Relaxed surfaces of Ti8C2N5 (P41212)

Miller indices refer to the conventional cell with roughly a = 8.5 Å, c = 8.5 Å. A slab's termination, or an adsorbate's site, needn't be the most stable one. Unless it was free, the lattice is the bulk crystal's, which may come from another functional.

A (100) slab (16 C, 40 N and 64 Ti atoms), relaxed in r2SCAN:
120
Lattice="8.5191 0 0 0 8.5201 0 0 0 29.8256" pbc="T T F"
N 2.114 1.049 7.393
N 6.434 1.032 7.403
C 0.022 3.194 7.408
N 4.249 3.199 7.413
N 2.122 5.355 7.382
C 6.414 5.364 7.393
N 4.256 7.464 7.448
Ti 2.158 3.19 7.504
Ti 2.271 7.46 7.535
Ti 4.214 1.136 7.571
Ti 0.022 1.196 7.574
Ti 6.365 3.19 7.553
Ti 0.047 5.205 7.561
Ti 4.225 5.256 7.584
Ti 6.226 7.48 7.56
Ti 6.411 5.347 9.507
Ti 2.102 0.988 9.586
Ti 6.395 1.05 9.584
C 4.238 1.092 9.582
N 8.514 1.072 9.571
Ti 4.362 3.22 9.632
N 6.391 3.217 9.593
Ti 8.433 3.215 9.631
N 4.267 5.318 9.59
N 8.514 5.315 9.589
Ti 2.115 5.394 9.571
N 6.375 7.445 9.574
C 2.118 7.45 9.557
Ti 4.268 7.447 9.654
Ti 8.487 7.428 9.685
Ti 4.222 1.094 11.613
Ti 0.023 1.083 11.68
N 2.131 1.073 11.731
C 6.372 1.07 11.743
Ti 6.378 3.095 11.747
N 0.002 3.199 11.715
N 4.259 3.199 11.723
Ti 0.124 5.291 11.69
N 2.131 5.302 11.696
Ti 4.136 5.301 11.68
C 8.499 7.43 11.718
Ti 2.143 7.493 11.728
N 4.256 7.456 11.74
Ti 6.354 7.56 11.732
Ti 2.148 3.153 11.838
Ti 8.503 7.411 13.743
C 2.155 3.167 13.848
N 6.391 3.188 13.831
Ti 8.506 3.233 13.834
Ti 4.298 3.304 13.822
N 0.001 5.332 13.843
C 4.283 5.329 13.821
Ti 4.279 7.35 13.803
N 6.389 7.459 13.846
N 0.001 1.038 13.873
Ti 2.002 1.033 13.869
Ti 6.521 1.045 13.873
Ti 2.113 5.345 13.885
N 2.135 7.46 13.855
Ti 6.429 5.35 13.953
Ti 2.169 3.17 15.872
Ti 6.372 3.175 15.94
N 2.13 1.061 15.98
N 6.395 1.06 15.971
Ti 0.019 1.17 16.022
C 0.024 3.191 16.005
N 4.26 3.188 15.983
Ti 0.038 5.216 16.003
N 2.131 5.332 15.994
Ti 4.246 5.287 15.992
C 6.415 5.353 15.978
Ti 2.261 7.476 15.953
N 4.261 7.482 15.953
Ti 6.261 7.487 15.957
Ti 4.243 1.109 16.082
Ti 6.407 5.367 17.988
Ti 2.095 0.96 18.094
Ti 6.403 1.027 18.098
C 4.24 1.09 18.108
N 8.515 1.064 18.086
Ti 4.383 3.229 18.136
N 6.391 3.218 18.13
Ti 8.395 3.219 18.145
N 0 5.321 18.103
N 4.262 5.321 18.111
Ti 2.119 5.425 18.079
C 2.113 7.45 18.083
Ti 4.282 7.437 18.145
N 6.39 7.447 18.094
Ti 8.481 7.426 18.213
Ti 4.228 1.093 20.141
Ti 0.009 1.073 20.171
N 0.008 3.202 20.235
N 4.254 3.205 20.237
Ti 0.102 5.3 20.194
N 2.131 5.303 20.232
Ti 4.173 5.305 20.194
C 8.498 7.428 20.244
Ti 2.136 7.47 20.241
Ti 6.362 7.532 20.24
N 2.115 1.075 20.252
C 6.378 1.07 20.268
Ti 6.374 3.126 20.254
Ti 2.152 3.173 20.318
N 4.255 7.448 20.255
Ti 8.484 3.264 22.242
Ti 1.967 1.04 22.266
Ti 6.53 1.06 22.291
Ti 4.306 3.316 22.265
Ti 2.106 5.33 22.273
Ti 6.417 5.33 22.322
Ti 4.281 7.324 22.252
Ti 8.473 7.384 22.254
N 8.515 1.056 22.378
C 2.155 3.156 22.432
N 6.382 3.165 22.443
C 4.281 5.326 22.418
N 8.509 5.321 22.413
N 2.174 7.488 22.422
N 6.373 7.471 22.432

A (001) slab (16 C, 40 N and 64 Ti atoms), relaxed in r2SCAN:
120
Lattice="8.5201 0 0 0 8.5201 0 0 0 29.8653" pbc="T T F"
C 3.187 1.067 7.424
N 7.451 1.057 7.422
N 1.099 3.24 7.438
C 7.452 5.346 7.415
N 1.072 7.436 7.427
N 5.307 7.437 7.41
N 5.286 3.233 7.462
Ti 7.456 7.484 7.497
Ti 3.185 7.561 7.53
Ti 1.012 1.022 7.614
Ti 5.371 1.022 7.6
Ti 3.172 3.075 7.576
Ti 7.465 3.172 7.557
Ti 0.93 5.352 7.598
Ti 5.45 5.359 7.589
Ti 5.31 3.215 9.521
N 1.047 1.045 9.604
N 5.334 1.067 9.604
Ti 1.072 3.214 9.601
N 3.201 3.182 9.592
C 7.436 3.189 9.613
N 1.063 5.33 9.596
N 5.331 5.317 9.611
Ti 1.139 7.43 9.609
C 3.192 7.442 9.574
Ti 5.248 7.434 9.586
Ti 3.22 1.069 9.653
Ti 7.429 1.148 9.651
Ti 7.435 5.247 9.659
Ti 3.218 5.303 9.725
Ti 1.046 1.032 11.611
Ti 5.354 0.96 11.695
N 3.192 1.069 11.745
N 7.462 1.061 11.747
Ti 3.097 3.16 11.744
Ti 1.032 5.349 11.714
N 3.219 5.305 11.733
N 7.451 5.33 11.738
Ti 5.37 5.425 11.715
N 1.062 7.46 11.749
Ti 3.177 7.482 11.747
C 5.353 7.451 11.717
C 1.071 3.174 11.758
Ti 7.562 3.174 11.768
Ti 7.493 7.477 11.883
Ti 3.231 5.306 13.74
Ti 3.303 1.091 13.825
C 5.329 1.093 13.844
Ti 7.35 1.106 13.849
N 3.201 3.2 13.862
N 7.456 3.189 13.861
Ti 1.092 3.306 13.899
C 1.096 5.33 13.892
N 5.323 5.321 13.865
Ti 7.437 5.295 13.854
Ti 1.107 7.351 13.886
Ti 5.289 7.437 13.889
N 3.188 7.457 13.87
N 7.482 7.483 13.87
Ti 5.304 3.23 13.996
Ti 7.476 7.491 15.869
Ti 5.343 1.035 16.011
C 3.164 1.07 15.974
N 7.457 1.061 16
Ti 3.153 3.091 15.979
N 1.072 3.197 15.995
N 5.298 3.223 15.995
Ti 7.491 3.177 15.976
Ti 0.957 5.351 16.04
Ti 5.43 5.366 16.016
C 7.451 5.353 16.021
N 5.324 7.449 16.004
N 1.059 7.46 16.004
Ti 3.168 7.566 15.967
Ti 1.029 1.046 16.125
Ti 5.287 3.217 17.983
N 1.041 1.045 18.132
N 5.329 1.07 18.128
Ti 1.083 3.222 18.118
N 3.198 3.2 18.116
C 7.427 3.191 18.148
N 1.068 5.329 18.12
N 5.318 5.321 18.118
Ti 1.163 7.42 18.121
C 3.189 7.434 18.107
Ti 5.218 7.434 18.097
Ti 3.228 1.089 18.152
Ti 7.41 1.165 18.15
Ti 7.426 5.22 18.17
Ti 3.214 5.292 18.254
Ti 1.042 1.043 20.14
Ti 5.345 0.987 20.207
Ti 1.04 5.329 20.212
Ti 5.352 5.408 20.215
N 3.197 1.07 20.27
N 7.449 1.057 20.254
C 1.068 3.182 20.291
Ti 3.121 3.17 20.256
Ti 7.532 3.174 20.279
N 3.213 5.305 20.261
N 7.446 5.327 20.261
N 1.059 7.442 20.274
C 5.344 7.449 20.252
Ti 3.188 7.474 20.264
Ti 7.47 7.475 20.344
Ti 3.33 1.092 22.267
Ti 7.33 1.099 22.276
Ti 1.075 3.301 22.335
Ti 3.248 5.282 22.251
Ti 7.409 5.282 22.266
Ti 1.088 7.335 22.289
Ti 5.315 7.432 22.308
N 3.188 3.176 22.438
Ti 5.324 3.224 22.368
C 1.073 5.327 22.441
N 5.329 5.317 22.443
N 3.161 7.5 22.428
N 7.494 7.493 22.404
C 5.328 1.086 22.451
N 7.473 3.177 22.455
